Relaxed structures: amorphous SiO2/HfO2 with an oxide layer of 75% Sr and 25% U

Each slab has the added oxide between SiO2 below and HfO2 above. Learned potentials melted, quenched and relaxed it. DFT then relaxed only its middle, for up to 12 steps.

A slab (Hf24O108Si24Sr6U2), relaxed in r2SCAN:
164
Lattice="10.5 0 0 0 10.5 0 0 0 29" pbc="T T F"
O 8.869 8.301 5.017
O 10.175 5.834 5.138
O 0.759 0.532 5.275
O 0.396 3.266 5.32
O 6.502 7.397 5.264
O 6.655 10.052 5.267
O 6.299 2.237 5.404
O 8.28 4 5.419
O 0.887 8.255 5.579
Si 10.03 7.358 5.705
Si 7.415 8.677 5.662
Si 9.808 4.388 5.813
O 5.803 4.938 5.816
Si 6.811 3.659 6.01
Si 0.844 1.93 6.125
Si 6.358 0.833 6.248
Si 0.954 9.727 6.261
Si 6.037 6.415 6.46
O 2.39 1.992 6.688
O 2.43 9.941 6.928
O 4.859 0.7 6.965
O 7.738 0.859 7.147
O 4.779 7.23 7.102
O 10.222 1.77 7.325
O 9.678 7.114 7.268
O 7.6 8.695 7.304
O 10.159 9.803 7.283
Si 3.263 0.778 7.399
O 9.866 4.404 7.428
O 6.827 3.411 7.607
O 7.197 6.24 7.618
Si 9.21 0.554 7.794
Si 8.287 7.394 8.037
O 2.878 5.903 8.169
O 4.265 3.652 8.426
Si 3.914 7.117 8.445
O 3.219 1.116 8.932
Si 5.813 3.397 8.905
O 1.589 3.746 8.871
Si 0.056 4.295 8.888
O 3.037 8.405 8.888
Si 3.004 4.496 9.009
O 9.19 0.353 9.391
O 0.109 5.743 9.532
O 8.556 7.429 9.626
O 5.985 1.974 9.68
O 4.964 6.896 9.659
O 0.517 8.211 9.822
O 9.73 3.382 9.973
O 6.091 4.554 10.039
Si 2.006 8.656 10.121
Si 10.029 7.027 10.309
Si 3.075 0.816 10.495
O 3.506 4.912 10.524
O 1.922 10.19 10.583
Si 4.993 5.601 10.658
O 7.072 10.303 10.782
O 4.532 10.482 10.803
Si 8.643 0.202 10.889
Si 5.887 0.908 10.897
O 2.934 2.07 11.4
O 2.672 7.841 11.383
Si 9.255 3.166 11.484
O 8.622 1.68 11.576
O 9.918 6.771 11.852
O 9.392 9.72 11.92
O 8.156 4.216 12.145
O 5.311 6.278 12.08
O 5.922 1.598 12.367
U 4.343 8.4 12.444
O 10.2 3.28 12.859
Sr 7.708 6.75 12.856
O 6.01 8.793 13.152
O 3.482 10.092 13.271
Sr 3.505 2.102 13.622
Si 9.566 9.579 13.577
Si 8.92 4.021 13.668
O 3.227 7.623 13.916
O 0.625 9.712 14
Hf 6.991 1.4 14.051
Sr 0.678 6.671 14.057
O 9.073 8.176 14.169
O 8.521 0.155 14.25
O 9.186 5.364 14.408
O 7.914 3.062 14.509
Hf 2.432 9.569 14.969
O 5.424 1.669 15.119
O 2.539 5.312 15.276
O 5.458 6.316 15.569
O 2.73 0.853 15.716
O 4.235 9.108 15.9
U 3.694 6.786 16.142
O 1.889 7.851 16.126
Sr 8.233 8.913 16.438
Hf 4.674 0.408 16.821
Sr 6.206 3.934 16.832
O 6.64 0.254 17.025
Sr 2.196 3.508 16.997
O 4.045 5.077 17.479
O 4.267 2.254 17.634
O 9.319 7.437 17.902
O 9.457 10.466 17.867
O 7.59 2.482 18.329
O 3.941 7.485 18.292
O 0.616 2.296 18.466
O 0.79 5.228 18.471
O 7.363 5.323 18.562
O 4.083 10.26 18.663
Hf 7.6 0.478 18.866
O 7.209 8.965 18.886
Hf 0.359 7.087 19.011
O 1.392 9.007 19.136
Hf 0.366 0.435 19.162
Hf 7.613 7.134 19.446
Hf 4.081 5.463 19.454
Hf 4.105 2.073 19.629
O 2.784 3.813 19.638
O 5.352 3.854 19.714
Hf 3.33 8.703 19.679
Hf 0.658 3.721 19.838
Hf 7.449 3.706 19.82
O 5.937 1.196 20.107
O 2.437 6.659 20.148
O 9.247 0.912 20.183
O 2.305 1.091 20.152
O 5.714 6.568 20.18
O 9.316 4.045 20.271
O 9.392 6.703 20.256
O 0.553 2.59 21.77
O 4.056 2.585 21.77
O 7.561 2.589 21.774
O 0.556 7.841 21.782
O 4.059 7.836 21.779
O 7.564 7.838 21.778
O 0.56 0.06 21.97
O 4.061 0.058 21.964
O 7.565 0.061 21.968
O 0.56 5.313 21.978
O 4.056 5.309 21.968
O 7.561 5.312 21.973
Hf 2.311 1.175 22.25
Hf 5.812 1.176 22.253
Hf 9.312 1.18 22.256
Hf 2.309 6.427 22.266
Hf 5.809 6.426 22.259
Hf 9.31 6.43 22.267
Hf 0.558 3.838 23.36
Hf 4.057 3.838 23.355
Hf 7.559 3.84 23.36
Hf 0.561 9.094 23.365
Hf 4.062 9.092 23.36
Hf 7.563 9.092 23.361
O 2.306 2.545 23.721
O 5.808 2.545 23.726
O 9.309 2.547 23.731
O 2.311 7.799 23.736
O 5.814 7.796 23.731
O 9.31 7.8 23.74
O 2.31 4.987 23.793
O 5.805 4.987 23.783
O 9.308 4.989 23.793
O 2.314 10.241 23.784
O 5.812 10.239 23.782
O 9.312 10.243 23.788

A slab (Hf24O108Si24Sr6U2), relaxed in r2SCAN:
164
Lattice="10.5 0 0 0 10.5 0 0 0 29" pbc="T T F"
O 4.819 0.511 5.207
O 2.461 5.691 5.371
O 5.513 8.206 5.359
O 10.147 10.12 5.447
O 2.208 0.648 5.535
O 5.112 5.533 5.548
O 7.657 6.452 5.512
O 1.726 8.403 5.474
O 7.354 10.024 5.475
O 3.628 3.132 5.561
O 10.402 6.494 5.741
Si 5.764 9.775 5.803
Si 3.611 1.467 5.884
Si 3.704 4.766 5.974
Si 6.106 6.777 5.951
Si 1.471 6.856 6.009
Si 1.202 9.896 5.954
Si 8.765 9.824 6.292
Si 8.962 6.721 6.483
O 8.879 8.307 6.888
O 5.441 9.821 7.41
O 8.666 0.412 7.482
O 3.866 1.414 7.484
O 8.414 3.063 7.629
O 3.632 4.993 7.594
O 1.766 6.825 7.618
O 6.324 6.992 7.557
O 1.096 9.805 7.558
O 8.94 5.704 7.763
Si 5.03 0.634 8.301
Si 7.987 1.631 8.278
O 6.371 1.542 8.351
Si 3.048 6.274 8.439
Si 8.961 4.293 8.559
O 4.09 7.516 8.637
O 0.04 3.918 8.92
Si 5.63 7.299 8.954
Si 0.836 10.129 9.123
O 0.843 1.255 9.274
O 2.453 3.195 9.491
O 9.844 9.709 9.611
O 4.442 0.516 9.795
O 8.528 1.49 9.839
Si 0.921 2.806 9.766
O 6.228 8.561 9.757
O 3.13 5.573 9.886
O 5.834 5.961 9.869
O 8.165 4.635 9.96
O 1.775 9.223 10.096
Si 3.373 4.072 10.479
Si 9.113 0.192 10.672
O 4.658 3.045 10.717
Si 7.09 5.603 10.804
Si 4.235 1.472 11.12
O 7.821 7.069 11.147
Si 7.03 8.502 11.165
O 0.54 3.115 11.293
O 7.922 9.812 11.307
Si 1.999 8.613 11.603
O 2.752 1.603 11.738
O 1.968 6.991 11.727
O 10.064 0.602 11.904
O 2.911 4.441 12.004
O 3.488 9.1 11.964
O 6.858 4.891 12.19
O 5.126 0.66 12.256
Sr 9.277 4.384 12.323
O 6.03 8.601 12.452
O 0.856 9.039 12.669
Si 2.399 5.829 12.795
Si 4.758 9.631 12.789
U 1.619 2.691 13.316
Si 0.12 10.357 13.302
O 1.015 5.178 13.423
O 10.256 2.64 13.636
O 3.566 6.223 13.801
O 1.373 0.679 14.013
O 3.256 2.858 14.25
O 9.421 10.208 14.325
Sr 5.865 5.248 14.367
O 4.532 9.568 14.353
O 9.111 6.91 14.657
O 8.593 4.329 14.877
Sr 7.475 8.879 15.001
U 10.178 5.525 15.382
Sr 4.141 1.056 15.628
Sr 8.834 1.811 15.598
Sr 3.583 7.766 15.669
O 6.031 7.06 15.841
O 0.758 3.819 15.871
O 1.087 6.901 15.939
O 6.628 0.445 15.955
O 10.347 1.718 17.62
O 2.385 1.772 17.645
O 5.037 5.176 17.625
O 10.225 5.47 17.624
O 5.057 8.981 17.569
O 5.112 2.002 17.664
O 7.612 8.811 17.669
O 2.385 8.91 17.671
O 10.368 8.925 17.745
O 7.665 2.065 17.801
O 7.545 5.322 17.779
O 2.265 5.356 17.842
Hf 6.296 7.074 17.826
Hf 6.379 0.114 17.909
Hf 1.091 3.578 17.929
Hf 1.037 7.163 18.057
Hf 1.02 0.086 18.173
Hf 6.285 3.641 18.251
Hf 3.727 1.877 19.249
Hf 3.704 5.354 19.233
Hf 3.77 8.905 19.212
Hf 9.008 1.875 19.285
O 10.119 3.632 19.338
Hf 8.921 5.41 19.271
O 4.829 7.113 19.28
Hf 8.933 8.851 19.251
O 4.859 0.165 19.419
O 10.102 7.117 19.509
O 7.62 0.125 19.63
O 10.134 0.126 19.608
O 2.333 3.538 19.645
O 2.338 0.122 19.71
O 4.868 3.615 19.659
O 7.581 7.132 19.678
O 2.344 7.179 19.685
O 7.616 3.657 19.793
O 3.491 1.873 21.371
O 8.744 1.874 21.389
O 3.487 5.372 21.37
O 8.739 5.377 21.388
O 3.493 8.886 21.372
O 8.748 8.883 21.389
O 0.962 1.874 21.575
O 6.218 1.876 21.581
O 0.959 5.373 21.572
O 6.213 5.377 21.575
O 0.965 8.875 21.577
O 6.219 8.879 21.58
Hf 2.079 0.126 21.857
Hf 7.333 0.127 21.874
Hf 2.075 3.624 21.855
Hf 7.329 3.626 21.871
Hf 2.074 7.124 21.853
Hf 7.328 7.127 21.872
Hf 4.738 1.875 22.962
Hf 9.996 1.871 22.972
Hf 4.737 5.375 22.959
Hf 9.993 5.372 22.971
Hf 4.741 8.879 22.96
Hf 9.998 8.874 22.972
O 3.448 0.13 23.332
O 3.444 3.627 23.328
O 8.698 3.625 23.345
O 3.445 7.128 23.322
O 8.699 7.126 23.345
O 0.645 0.123 23.392
O 5.888 0.126 23.394
O 8.702 0.126 23.35
O 0.641 3.622 23.389
O 5.884 3.628 23.389
O 0.641 7.12 23.387
O 5.883 7.126 23.39

A slab (Hf24O108Si24Sr6U2), relaxed in r2SCAN:
164
Lattice="10.5 0 0 0 10.5 0 0 0 29" pbc="T T F"
O 3.032 5.545 5.133
O 3.666 2.724 5.21
O 1.016 7.548 5.168
O 8.821 7.913 5.435
O 10.329 9.98 5.359
O 4.324 0.111 5.595
O 6.169 8.656 5.558
O 1.853 0.997 5.741
O 6.963 6.157 5.798
Si 2.386 6.914 5.815
O 3.54 8.05 5.796
Si 10.304 8.427 5.837
O 9.912 2.078 5.855
Si 3.625 4.202 5.9
Si 3.38 1.358 6.062
Si 7.364 7.682 6.102
Si 4.714 9.126 6.139
Si 0.332 0.782 6.177
O 7.902 3.769 6.287
O 5.187 4.408 6.267
O 10.488 4.592 6.579
Si 6.7 4.818 6.644
Si 9.413 3.357 6.722
O 2.556 3.998 7.123
O 1.871 6.428 7.299
Si 1.29 4.928 7.535
O 10.494 8.426 7.467
O 3.558 1.579 7.669
O 7.48 7.823 7.701
O 4.841 9.188 7.741
O 0.295 0.471 7.78
O 9.469 2.91 8.283
O 6.757 5.049 8.256
Si 10.331 9.633 8.556
O 4.723 3.605 8.883
O 0.819 4.8 9.018
Si 4.124 2.122 9.077
Si 7.639 8.341 9.22
O 8.862 9.472 9.243
Si 4.998 9.826 9.223
O 5.243 0.947 9.412
Si 10.157 3.815 9.522
Si 5.862 4.538 9.551
O 1.046 9.274 9.588
O 6.37 9.177 9.786
O 2.663 7.115 10.088
O 3.692 9.489 10.093
O 9.122 4.792 10.25
O 4.979 5.758 10.236
O 7.791 7.075 10.208
O 3 2.123 10.253
Si 2.309 8.665 10.403
O 0.487 2.903 10.565
O 6.573 3.731 10.72
O 2.671 4.608 10.929
Si 3.494 6.017 10.951
Si 8.949 6.239 11.02
Si 2.039 3.13 11.103
O 10.164 7.245 11.13
O 10.185 0.365 11.317
Sr 7.973 1.552 11.415
O 1.976 8.882 11.97
U 10.255 9.273 12.326
O 3.86 6.463 12.445
O 8.28 5.714 12.463
O 1.996 2.829 12.692
Sr 5.857 5.089 12.739
O 8.307 9.88 12.75
O 10.428 4.475 13.056
O 7.867 3.194 13.161
O 6.257 8.534 13.326
Si 8.841 4.421 13.377
O 9.617 7.859 13.599
Sr 3.827 8.658 13.616
Si 1.038 3.506 13.845
O 0.555 10.112 14.058
O 0.066 2.414 14.521
U 7.651 8.631 14.56
O 4.299 0.421 14.815
O 1.776 4.453 14.893
O 8.735 4.834 15.015
O 6.739 6.451 14.976
O 8.546 0.208 15.313
Sr 0.306 6.425 15.333
Hf 10.487 0.755 15.561
Sr 6.457 1.268 15.694
O 6.204 3.949 15.72
Si 7.291 5.178 15.744
O 2.514 9.095 15.806
Si 3.197 0.105 15.908
O 6.075 9.134 15.932
O 8.969 8.156 15.969
O 2.052 1.21 16.105
Sr 2.151 3.505 17.126
O 10.315 2.119 17.363
O 7.6 5.133 17.403
O 0.301 10.09 17.537
O 3.853 10.371 17.484
O 0.116 4.891 17.59
O 4.071 5.112 17.581
O 0.506 7.543 17.553
Hf 5.622 3.925 17.768
O 7.353 7.714 17.836
O 3.946 7.822 17.755
O 7.53 10.207 17.777
Hf 9.164 8.741 17.95
Hf 2.119 8.766 17.876
Hf 5.71 8.879 17.93
O 4.556 2.339 18.021
O 7.28 2.518 17.967
Hf 9.133 3.567 18.104
Hf 0.371 0.997 19.102
Hf 3.694 0.993 19.213
O 2.042 2.076 19.175
Hf 0.491 6.129 19.171
Hf 3.852 6.306 19.196
Hf 7.577 0.944 19.259
Hf 7.418 6.334 19.273
O 2.133 7.405 19.418
O 9.243 7.353 19.423
O 5.646 7.39 19.539
O 9.244 2.177 19.611
O 5.849 4.779 19.594
O 2.143 10.063 19.552
O 5.635 10.384 19.56
O 9.079 4.842 19.687
O 2.162 4.93 19.658
O 9.204 10.106 19.656
O 0.413 0.766 21.321
O 3.92 0.768 21.316
O 7.423 0.762 21.325
O 0.41 6.014 21.322
O 3.919 6.013 21.318
O 7.415 6.013 21.321
O 0.414 3.489 21.51
O 3.917 3.492 21.511
O 7.414 3.485 21.51
O 0.418 8.742 21.513
O 3.922 8.743 21.501
O 7.424 8.738 21.513
Hf 2.164 4.609 21.803
Hf 5.668 4.61 21.805
Hf 9.163 4.608 21.803
Hf 2.171 9.861 21.799
Hf 5.674 9.861 21.799
Hf 9.171 9.861 21.81
Hf 0.416 2.025 22.902
Hf 3.918 2.026 22.9
Hf 7.416 2.024 22.906
Hf 0.415 7.275 22.902
Hf 3.918 7.278 22.895
Hf 7.417 7.273 22.903
O 2.172 0.737 23.267
O 5.668 0.737 23.269
O 9.171 0.736 23.282
O 2.165 3.178 23.33
O 5.666 3.179 23.334
O 9.165 3.176 23.331
O 2.166 5.989 23.267
O 5.668 5.987 23.273
O 9.165 5.984 23.273
O 2.171 8.428 23.324
O 5.666 8.429 23.325
O 9.168 8.426 23.338

A slab (Hf24O108Si24Sr6U2), relaxed in r2SCAN:
164
Lattice="10.5 0 0 0 10.5 0 0 0 29" pbc="T T F"
O 9.397 2.346 5.024
O 8.346 4.826 5.031
O 0.727 4.237 5.057
Si 9.644 3.925 5.425
O 1.41 1.772 5.493
O 10.32 10.194 5.514
O 6.551 6.678 5.637
O 3.377 3.662 5.701
Si 10.37 1.303 5.81
Si 1.814 3.294 5.904
O 2.364 9.515 6.018
Si 7.235 5.285 6.147
O 4.699 8.564 6.242
O 6.019 4.172 6.292
Si 0.819 9.331 6.469
O 4.219 6.012 6.562
Si 5.361 7.169 6.629
Si 4.443 4.417 6.685
O 0.429 7.787 6.798
O 9.6 4.135 7.012
Si 3.451 9.07 7.147
O 9.992 1.498 7.391
O 1.483 3.366 7.502
O 7.773 5.666 7.657
O 2.749 7.837 7.984
O 0.869 9.965 7.969
Si 0.24 4.218 8.131
Si 1.226 7.245 8.146
O 4.053 10.207 8.149
O 4.112 3.984 8.209
O 0.948 5.666 8.242
O 5.928 7.349 8.157
Si 10.428 0.563 8.644
Si 6.927 6.28 8.886
O 9.049 10.347 9.164
O 6.411 10.388 9.437
O 0.548 7.83 9.497
Si 4.835 10.257 9.516
O 10.385 3.743 9.618
O 6.069 5.119 9.598
Si 4.586 4.49 9.728
O 0.587 1.257 9.932
Si 7.828 0.511 10.009
O 7.903 6.895 10.007
O 7.842 2.066 10.117
O 4.009 0.878 10.326
O 4.365 8.945 10.404
O 3.642 5.599 10.453
Si 0.695 2.738 10.636
O 2.304 2.982 10.594
O 4.789 3.269 10.813
Si 0.627 7.718 11.087
Si 3.599 2.219 11.177
O 1.387 6.372 11.524
Si 8.185 6.952 11.61
O 7.966 10.373 11.557
O 1.382 9.049 11.686
O 9.641 7.73 11.778
Si 2.947 5.994 11.895
O 0.133 2.92 12.102
Sr 8.193 3.157 12.092
U 3.488 9.523 12.127
O 7.093 7.987 12.275
O 8.074 5.598 12.435
O 3.559 7.454 12.466
O 3.376 1.473 12.588
Si 7.002 9.572 12.561
O 5.489 10.124 12.636
O 2.991 4.947 13.065
Sr 10.362 9.799 13.554
O 9.101 1.531 13.861
O 3.024 9.739 13.925
O 7.591 9.853 14.066
Sr 1.173 3.931 14.261
Sr 4.626 1.065 14.781
O 6.783 2.375 14.816
Sr 7.201 5.96 14.772
O 0.826 8.094 14.941
O 5.736 8.044 14.953
O 3.367 2.9 15.251
Sr 3.218 7.557 15.363
Si 6.972 8.939 15.367
U 8.325 1.502 15.616
O 9.851 5.587 15.581
O 8.331 8.112 15.652
O 10.11 0.184 15.934
O 5.304 4.903 15.888
O 9.504 3.038 16.033
Si 3.854 4.167 16.044
O 2.631 5.241 16.088
Hf 10.138 7.422 16.302
O 6.574 10.214 16.314
O 2.176 9.911 16.74
Si 0.615 10.307 17.132
Hf 9.502 4.617 17.401
O 6.683 6.898 17.59
O 4.007 3.883 17.719
O 7.563 4.163 17.72
O 7.716 1.555 17.809
O 0.873 3.862 17.843
O 1.135 6.755 17.771
Hf 5.815 5.228 17.943
O 9.068 6.519 17.879
O 4.487 1.321 17.994
O 10.477 9.037 17.95
O 4.044 6.466 18.052
O 0.985 1.028 18.152
Hf 2.363 5.201 18.265
Hf 6.342 0.108 18.379
Hf 2.995 0.056 18.485
O 4.719 9.322 18.591
O 7.596 9.292 19.038
Hf 7.777 7.399 19.264
O 9.494 3.905 19.434
Hf 0.66 2.596 19.533
Hf 7.806 2.789 19.514
Hf 0.763 7.799 19.494
Hf 4.261 2.739 19.555
O 5.918 3.899 19.606
Hf 4.147 7.7 19.599
O 2.421 9.004 19.619
O 2.518 3.817 19.784
O 2.643 1.321 20.03
O 6.111 1.326 20.017
O 2.392 6.519 20.018
O 5.951 6.677 20.015
O 9.478 1.501 20.058
O 9.583 6.935 20.162
O 0.761 2.576 21.684
O 4.267 2.572 21.682
O 7.767 2.574 21.683
O 0.76 7.827 21.696
O 4.266 7.823 21.694
O 7.768 7.826 21.695
O 0.768 0.047 21.882
O 4.268 0.045 21.879
O 7.769 0.045 21.882
O 0.769 5.3 21.89
O 4.269 5.298 21.885
O 7.771 5.299 21.887
Hf 2.518 1.161 22.165
Hf 6.02 1.16 22.165
Hf 9.518 1.163 22.168
Hf 2.519 6.413 22.179
Hf 6.021 6.412 22.179
Hf 9.518 6.416 22.182
Hf 0.769 3.824 23.271
Hf 4.269 3.823 23.268
Hf 7.77 3.823 23.27
Hf 0.768 9.08 23.278
Hf 4.269 9.079 23.274
Hf 7.769 9.078 23.277
O 2.518 2.53 23.636
O 6.019 2.529 23.637
O 9.517 2.531 23.642
O 2.516 7.784 23.649
O 2.522 4.971 23.702
O 6.019 4.97 23.701
O 9.52 4.972 23.703
O 6.018 7.783 23.651
O 9.516 7.784 23.657
O 2.52 10.226 23.696
O 6.018 10.226 23.697
O 9.519 10.227 23.699

A slab (Hf24O108Si24Sr6U2), relaxed in r2SCAN:
164
Lattice="10.5 0 0 0 10.5 0 0 0 30" pbc="T T F"
O 9.19 0.723 5.473
O 6.332 1.3 5.453
O 3.861 0.31 5.616
O 1.359 10.039 5.699
O 3.289 8.157 5.88
O 3.444 5.372 6.032
Si 7.74 1.018 6.227
Si 10.483 0.13 6.345
Si 4.929 1.329 6.306
Si 2.856 9.693 6.262
O 4.402 2.863 6.387
Si 3.821 6.833 6.659
O 5.456 6.79 6.676
O 7.414 4.981 6.946
O 1.947 3.514 7.032
Si 3.469 4.04 6.982
O 8.003 7.577 7.042
O 7.447 10.14 7.009
O 0.426 1.409 7.215
O 7.867 2.301 7.214
O 9.841 3.925 7.18
O 9.927 9.384 7.218
Si 6.879 6.454 7.371
Si 0.567 2.962 7.606
Si 8.284 3.799 7.641
Si 8.409 9.022 7.647
O 5.157 0.792 7.84
O 3.045 9.826 7.892
O 3.082 6.84 8.137
O 3.98 4.497 8.487
O 5.314 8.679 8.66
Si 4.472 10.071 8.666
O 6.716 6.516 8.99
O 0.556 2.949 9.224
O 8.104 3.951 9.233
O 8.279 9.181 9.239
Si 3.457 5.818 9.33
Si 5.748 7.563 9.773
O 2.167 5.508 10.239
O 4.232 10.429 10.202
O 4.519 6.622 10.281
O 2.554 1.817 10.736
Si 1.074 2.436 10.675
Si 7.698 4.002 10.774
Si 7.968 9.08 10.807
O 6.128 3.682 11.046
O 6.502 8.352 10.984
O 0.019 1.291 11.151
O 8.092 0.129 11.276
O 8.172 5.429 11.332
O 9.033 8.05 11.439
Si 3.561 0.723 11.464
O 8.512 2.832 11.565
O 1.009 3.712 11.722
Si 1.443 5.274 11.665
Si 9.047 1.325 11.797
O 0.148 6.212 11.866
O 4.843 1.535 12.146
Si 9.067 6.56 12.088
Si 5.435 3.049 12.409
O 2.885 10.268 12.527
O 4.099 3.92 12.714
O 2.399 5.842 12.868
O 9.138 1.177 13.401
O 6.473 2.975 13.621
O 8.59 6.5 13.611
Sr 1.833 8.448 13.612
Si 3.679 5.149 13.672
O 4.899 6.186 13.823
O 7.917 9.307 13.784
O 5.37 8.794 14.152
Si 9.043 10.304 14.348
Sr 8.589 3.806 14.433
Sr 5.96 0.676 14.562
U 6.531 7.436 14.592
O 0.007 9.727 14.688
O 3.155 4.708 15.137
O 7.058 5.782 15.416
O 0.366 5.412 15.47
O 8.347 0.491 15.68
O 1.115 2.626 15.823
O 2.427 8.39 16.06
O 5.336 2.218 16.328
O 7.507 8.294 16.37
O 4.891 7.343 16.514
Sr 1.435 0.158 16.58
U 1.454 4.328 16.606
Sr 5.198 4.626 16.669
O 9.121 3.802 16.841
Sr 8.928 6.371 17.01
Si 3.352 7.584 17.049
O 5.717 10.057 17.129
Hf 8.57 9.857 17.313
O 10.125 8.638 17.645
O 2.85 3.439 17.688
O 2.918 6.12 17.682
O 10.003 0.892 17.988
Hf 5.526 1.364 17.976
Hf 5.87 8.305 18.158
O 6.695 6.274 18.266
O 7.528 0.911 18.437
O 3.492 1.003 18.385
Hf 8.664 2.824 18.448
O 0.301 6.071 18.51
O 6.641 3.367 18.554
O 3.712 8.286 18.561
O 7.641 8.823 18.878
O 0.123 3.085 19.243
Hf 0.114 8.143 19.541
Hf 3.28 3.051 19.62
O 4.63 4.582 19.556
O 1.525 9.83 19.6
O 8.557 4.456 19.8
Hf 6.627 5.152 19.811
Hf 3.422 6.26 19.801
O 5.478 9.809 19.843
Hf 0.17 0.955 19.888
Hf 3.514 10.396 20.01
Hf 0.022 5.001 20.096
O 2.116 4.608 20.184
O 9.461 9.745 20.181
Hf 7.53 10.366 20.183
O 4.879 1.849 20.299
O 5.292 6.919 20.416
O 2.034 1.678 20.514
O 8.761 1.653 20.493
O 9.25 6.98 20.464
O 1.778 7.238 20.486
O 0.101 0.525 22.085
O 3.598 0.526 22.086
O 7.1 0.525 22.086
O 0.102 5.776 22.089
O 3.599 5.775 22.09
O 7.097 5.777 22.09
O 0.098 3.047 22.277
O 3.599 3.048 22.282
O 7.1 3.048 22.28
O 0.099 8.297 22.28
O 3.602 8.3 22.279
O 7.098 8.297 22.283
Hf 1.848 1.93 22.57
Hf 5.349 1.93 22.57
Hf 8.849 1.929 22.57
Hf 1.85 7.18 22.573
Hf 5.348 7.178 22.576
Hf 8.849 7.179 22.574
Hf 0.1 4.513 23.668
Hf 3.598 4.514 23.671
Hf 7.099 4.513 23.669
Hf 0.1 9.764 23.666
Hf 3.601 9.764 23.668
Hf 7.1 9.763 23.669
O 5.35 0.548 24.038
O 8.849 0.549 24.039
O 1.848 0.553 24.043
O 1.849 5.804 24.046
O 5.346 5.799 24.045
O 8.849 5.8 24.043
O 1.846 3.362 24.097
O 5.35 3.358 24.099
O 8.85 3.36 24.097
O 1.85 8.614 24.096
O 5.348 8.608 24.104
O 8.85 8.61 24.101

A slab (Hf24O108Si24Sr6U2), relaxed in r2SCAN:
164
Lattice="10.5 0 0 0 10.5 0 0 0 29" pbc="T T F"
O 3.067 4.83 5.053
O 4.667 7.1 5.122
O 5.625 4.54 5.173
O 2.52 8.545 5.249
O 5.421 1.825 5.434
O 1.335 2.779 5.463
O 0.708 10.421 5.506
Si 4.436 5.567 5.567
O 0.04 7.7 5.583
O 4.965 9.688 5.566
O 9.241 5.176 5.694
O 7.597 3.036 5.932
Si 4.02 8.399 5.858
O 3.071 0.876 5.955
Si 5.995 3.208 6.038
Si 1.106 8.886 5.966
Si 1.522 1.25 6.069
Si 2.011 4.146 6.095
Si 4.64 0.647 6.2
Si 10.241 6.297 6.361
O 1.077 5.396 6.549
Si 8.636 4.002 6.663
O 4.352 5.691 7.188
O 9.753 3.099 7.404
O 2.792 3.655 7.449
O 3.855 8.33 7.487
O 1.115 1.322 7.614
O 5.402 3.393 7.562
O 1.316 8.785 7.592
O 5.012 0.699 7.784
O 7.817 4.798 7.819
O 9.558 6.74 7.78
Si 4.153 4.334 8.047
Si 10.461 2.067 8.422
Si 2.661 8.774 8.51
Si 8.626 5.834 8.749
O 9.429 0.969 8.995
Si 4.561 0.334 9.283
O 3.03 10.194 9.253
O 7.461 6.63 9.529
O 4.145 4.299 9.638
O 2.454 7.647 9.642
O 0.536 2.968 9.705
O 9.527 5.101 9.82
O 5.389 9.662 10.048
O 4.639 1.699 10.118
Si 8.876 1.096 10.508
Si 0.18 4.311 10.622
O 7.563 0.227 10.711
Si 4.78 3.221 10.692
O 1.426 5.379 10.674
O 8.461 2.611 10.84
Si 1.807 6.937 10.971
O 6.252 3.712 11.122
Si 6.944 6.709 11.051
O 5.364 6.425 11.213
Si 6.502 9.677 11.25
O 10.043 0.592 11.527
O 7.245 8.255 11.468
O 0.689 7.9 11.588
O 3.848 3.179 12.008
O 10.111 4.092 12.133
O 7.796 5.838 12.121
O 2.993 6.976 12.1
Sr 1.927 10.06 12.161
U 7.89 3.663 12.572
Si 4.457 6.521 12.561
O 5.776 10.051 12.636
Si 9.636 0.617 13.155
Sr 9.472 7.567 13.175
O 8.634 1.906 13.42
Si 4.408 3.606 13.493
O 4.438 5.232 13.501
O 5.147 7.606 13.537
O 8.758 9.826 13.451
O 5.981 3.132 13.672
O 0.567 0.795 13.859
Si 5.053 9.192 13.857
O 3.548 9.76 13.895
O 3.388 3.003 14.546
O 8.272 4.355 14.484
O 0.017 8.67 15.138
O 5.854 9.375 15.249
Sr 1.047 2.796 15.26
Sr 4.339 1.038 15.444
Sr 8.179 9.993 15.797
Hf 7.754 3.311 16.221
O 2.065 5.524 16.178
O 6.329 1.973 16.324
O 9.231 2.049 16.306
Hf 1.308 9.4 16.294
O 2.135 0.817 16.392
O 2.901 8.167 16.612
Sr 5.709 7.26 16.825
O 7.89 5.113 17.538
O 7.912 8.026 17.582
U 2.244 6.495 17.755
O 0.465 7.843 17.754
O 0.234 10.334 17.849
O 4.143 2.708 17.929
O 4.134 5.619 17.927
O 4.249 0.167 18.027
O 7.641 0.208 18.09
O 0.743 2.506 18.052
O 0.354 5.288 18.059
O 7.674 2.696 18.231
Hf 2.539 1.512 18.331
Hf 9.264 6.649 18.25
Hf 5.903 1.54 18.378
Hf 9.427 1.53 18.413
O 5.705 8.28 19.079
O 2.452 8.175 19.348
Hf 7.524 9.214 19.4
Hf 4.193 4.226 19.474
Hf 0.525 9.216 19.528
Hf 0.705 3.974 19.563
Hf 7.55 4.225 19.57
Hf 4.13 9.361 19.553
O 9.308 8.131 19.727
O 5.825 2.949 19.804
O 2.481 2.974 19.807
O 9.443 2.987 19.836
O 2.278 0.189 19.895
O 2.341 5.467 19.87
O 5.886 0.173 20.013
O 9.46 0.191 19.998
O 5.918 5.432 19.984
O 9.138 5.564 19.969
O 0.608 4.314 21.629
O 4.105 4.313 21.63
O 7.605 4.314 21.628
O 0.607 9.565 21.627
O 4.106 9.563 21.628
O 7.607 9.564 21.626
O 0.608 1.591 21.822
O 4.108 1.591 21.823
O 7.607 1.59 21.821
O 0.608 6.841 21.822
O 4.107 6.839 21.825
O 7.608 6.84 21.821
Hf 2.357 0.478 22.112
Hf 5.856 0.477 22.111
Hf 9.357 0.478 22.11
Hf 2.356 5.727 22.114
Hf 5.857 5.726 22.113
Hf 9.358 5.727 22.113
Hf 0.608 3.063 23.211
Hf 4.107 3.062 23.213
Hf 7.607 3.062 23.212
Hf 0.608 8.314 23.212
Hf 4.108 8.313 23.213
Hf 7.608 8.313 23.209
O 2.358 1.915 23.636
O 5.857 1.917 23.636
O 9.357 1.915 23.635
O 2.354 4.357 23.588
O 5.857 4.358 23.588
O 9.357 4.356 23.585
O 2.357 7.166 23.638
O 5.859 7.168 23.635
O 9.357 7.166 23.637
O 2.355 9.608 23.586
O 5.858 9.608 23.585
O 9.355 9.607 23.583
